Relaxed structures from a DFT study of one Sn atom on free-standing monolayer h-BN with a four-atom hole (one N and its three neighbours)

They can include metastable forms and reference structures, such as a clean host or a free molecule. Learned potentials proposed many of the starting structures, and made any amorphous part.

A slab (B33N35Sn), relaxed in r2SCAN+rVV10:
69
Lattice="14.9964 0 0 -7.4982 12.9873 0 0 0 14" pbc="T T F"
N -1.241 2.254 6.64
N 6.153 10.799 6.678
B 12.482 2.856 6.847
B 6.238 9.374 6.846
B 4.928 11.486 6.844
N 11.244 2.137 6.948
N 12.483 4.31 6.912
B 4.988 7.194 6.943
N 2.478 8.623 6.933
N 4.985 8.635 6.875
B 3.724 9.339 6.884
N 3.686 10.776 6.879
N -4.978 12.884 6.913
B 3.702 0.698 7.001
B 6.231 0.699 7.001
B 8.743 0.699 6.996
B 11.272 0.698 7.001
N 6.235 2.142 6.999
N 8.739 2.142 6.997
B -0.011 2.846 6.999
B 4.983 2.86 7.023
B 7.487 2.863 6.998
B 9.991 2.86 6.974
N -0.011 4.314 6.997
N 4.989 4.305 7.024
N 7.487 4.308 6.999
N 9.985 4.305 6.973
B -1.264 5.025 6.958
B 1.241 5.025 7.035
B 3.741 5.027 7.032
B 6.239 5.031 6.999
B 8.735 5.031 7.001
B 11.233 5.027 6.965
N -1.26 6.466 6.992
N 1.237 6.466 7
N 3.739 6.469 6.98
N 6.24 6.477 6.972
N 8.734 6.477 7.031
N 11.235 6.469 7.018
B -2.508 7.184 7.024
B -0.011 7.187 6.995
B 2.486 7.184 6.971
B 7.487 7.208 7.003
N -0.011 8.629 6.995
N 7.487 8.66 7.005
B -1.257 9.352 7.029
B 1.234 9.352 6.965
N -1.25 10.795 7.022
N 1.227 10.795 6.973
B -2.488 11.521 7.045
B -0.012 11.522 6.997
B 2.466 11.521 6.955
Sn 7.486 12.324 7.004
N -2.519 12.962 7.011
N -0.011 12.966 6.998
N 2.496 12.962 6.99
N 3.73 2.137 7.052
N 2.491 4.31 7.083
B 9.986 7.194 7.059
N -2.501 8.623 7.063
N 9.989 8.635 7.131
B -3.747 9.339 7.119
N -3.709 10.777 7.126
N 4.955 12.884 7.095
B 2.492 2.856 7.151
B 8.735 9.374 7.163
B -4.951 11.486 7.164
N -6.176 10.8 7.331
N 1.219 2.255 7.36

A slab (B33N35Sn), relaxed in r2SCAN+rVV10:
69
Lattice="14.9964 0 0 -7.4982 12.9873 0 0 0 14" pbc="T T F"
N -6.144 10.783 6.615
N -1.21 2.219 6.67
N 1.227 2.221 6.701
B 0.007 2.942 6.681
N 0.009 4.375 6.722
B 12.51 2.864 6.822
N 12.499 4.319 6.793
B 11.249 5.038 6.85
B -1.256 5.06 6.766
B 1.263 5.061 6.831
N -1.254 6.499 6.83
N 11.246 6.484 6.838
B 9.995 7.204 6.842
N 9.998 8.648 6.823
B 8.737 9.374 6.797
B 2.49 2.847 6.916
N 2.497 4.316 6.897
N 10.002 4.313 6.919
B 8.75 5.038 6.934
N 1.253 6.497 6.904
N 8.746 6.483 6.879
B -2.505 7.213 6.855
B -0.001 7.213 6.905
B 7.498 7.211 6.926
N -2.504 8.654 6.917
N 7.498 8.658 6.914
B -3.754 9.371 6.904
Sn 14.439 0.304 7.005
N 11.269 2.143 7.013
B 10.011 2.869 7.011
N 4.999 4.317 7.015
N 7.501 4.319 7.006
B 3.749 5.037 6.968
B 6.25 5.041 7.003
N 3.751 6.484 6.997
N 6.251 6.486 6.987
B 2.5 7.206 6.998
B 5.003 7.211 7.028
N -0.006 8.652 7.001
B -1.255 9.373 7.003
N -3.746 10.811 7.002
B -5.017 11.545 7.001
N 3.741 2.152 7.087
N 6.248 2.158 7.132
N 8.756 2.155 7.1
B 4.994 2.875 7.079
B 7.502 2.877 7.08
N 2.49 8.64 7.093
N 5.002 8.655 7.098
B 1.243 9.368 7.097
B 6.27 9.397 7.078
N -1.257 10.814 7.09
B -2.503 11.538 7.102
B 3.739 0.721 7.205
B 6.247 0.716 7.168
B 8.75 0.712 7.168
B 11.263 0.707 7.201
B 3.738 9.349 7.167
N 1.234 10.809 7.178
B -0.01 11.536 7.154
B 2.478 11.53 7.246
N -2.5 12.978 7.184
N -0.002 12.979 7.175
N 2.499 12.976 7.227
N 3.705 10.777 7.285
N 6.181 10.806 7.28
B 4.943 11.496 7.324
N -4.924 12.904 7.385
N 4.959 12.911 7.352

A slab (B33N35Sn), relaxed in r2SCAN+rVV10:
69
Lattice="14.9964 0 0 -7.4982 12.9873 0 0 0 14" pbc="T T F"
N 1.222 2.279 6.613
N 3.695 10.813 6.729
N 6.171 10.833 6.664
B 4.937 11.526 6.689
N 4.956 12.943 6.724
B 2.5 2.884 6.796
N 2.499 4.34 6.819
B 3.751 5.059 6.839
N 3.748 6.502 6.834
B 4.999 7.227 6.846
N 2.487 8.657 6.832
N 4.996 8.669 6.79
B 3.734 9.374 6.768
B 6.251 9.406 6.816
B 2.475 11.556 6.842
N 10.003 0.01 6.909
B 11.279 0.738 6.928
N 3.74 2.169 6.915
B 4.993 2.893 6.926
N 5 4.338 6.875
B 1.25 5.056 6.901
B 6.249 5.064 6.93
N 1.246 6.497 6.915
N 6.251 6.511 6.913
B 2.494 7.217 6.854
B 1.243 9.385 6.91
N 1.236 10.83 6.913
N 7.497 0.012 7.005
B 6.242 0.733 7.032
B 8.752 0.733 6.977
N 6.245 2.176 6.988
N 8.749 2.176 7.02
B -0.001 2.876 6.999
B 7.497 2.897 7.004
N -0.001 4.343 6.998
N 7.497 4.342 7.003
B -0.001 7.219 7.001
B 7.497 7.24 7.004
N -0.001 8.662 7.003
N 7.497 8.693 7.005
B -0.001 11.555 7.005
Sn 7.497 12.357 7.006
N 4.991 0.01 7.101
B 3.715 0.738 7.082
N 11.254 2.17 7.092
B 10 2.893 7.08
N 9.994 4.338 7.129
B -1.252 5.056 7.098
B 8.745 5.064 7.076
N -1.248 6.497 7.086
N 8.743 6.511 7.093
B -2.497 7.217 7.149
B -1.245 9.385 7.098
N -1.238 10.83 7.097
B 12.494 2.885 7.207
N -2.501 4.34 7.181
B 11.243 5.059 7.164
N -3.751 6.502 7.169
B 9.995 7.228 7.161
N -4.999 8.669 7.219
N -2.49 8.657 7.175
B -3.736 9.374 7.241
B 8.743 9.406 7.195
B -2.477 11.556 7.169
N -6.173 10.833 7.348
N -3.698 10.813 7.282
B -4.939 11.526 7.324
N -4.959 12.943 7.287
N -1.224 2.279 7.387

A slab (B33N35Sn), relaxed in r2SCAN+rVV10:
69
Lattice="14.9964 0 0 -7.4982 12.9873 0 0 0 14" pbc="T T F"
N 1.242 2.246 6.576
B 0.015 2.948 6.708
N 0.011 4.38 6.73
N -1.191 2.219 6.819
B 2.508 2.864 6.788
N 2.506 4.328 6.759
B 3.759 5.045 6.814
B -1.253 5.064 6.843
B 1.266 5.07 6.756
N 1.253 6.503 6.825
N 3.755 6.49 6.824
N 6.155 10.818 6.845
N -2.488 4.319 6.922
N 5.008 4.323 6.878
B 6.258 5.042 6.91
N -1.254 6.502 6.905
N 6.255 6.485 6.873
B -0.002 7.218 6.904
B 2.502 7.21 6.855
B 5.007 7.212 6.854
B 7.501 7.206 6.928
N 2.488 8.644 6.939
N 7.495 8.65 6.944
N 4.999 8.656 6.885
B 6.264 9.393 6.897
Sn 14.445 0.278 7.011
N 3.753 2.166 6.969
B 5.006 2.883 6.971
B 12.525 2.863 6.962
N 7.508 4.319 6.987
N 10.011 4.312 7.029
B 8.758 5.037 6.998
B 11.257 5.038 6.987
N 8.752 6.482 6.98
N 11.251 6.484 7.004
B -2.503 7.216 6.998
B 9.999 7.204 7.027
N -0.008 8.656 7.001
B 1.241 9.372 7.02
B 3.736 9.351 6.963
N 11.281 2.141 7.127
N 6.255 2.162 7.075
N 8.763 2.155 7.132
B 7.51 2.878 7.064
B 10.021 2.868 7.097
N 9.998 8.645 7.096
N -2.505 8.656 7.083
B -1.257 9.377 7.085
B 8.73 9.362 7.099
N 1.233 10.812 7.116
N 3.702 10.775 7.099
B 4.936 11.491 7.143
N 5 0.002 7.197
B 3.744 0.744 7.17
B 6.25 0.722 7.151
B 8.754 0.712 7.175
B 11.27 0.697 7.245
B -3.756 9.374 7.152
N -3.748 10.815 7.245
N -1.259 10.819 7.159
B -2.505 11.546 7.214
B -0.011 11.54 7.155
B 2.477 11.53 7.155
N 0 12.983 7.173
N 2.502 12.973 7.214
N -6.168 10.752 7.321
B -5.018 11.556 7.299
N 4.964 12.888 7.357
N -4.914 12.957 7.424
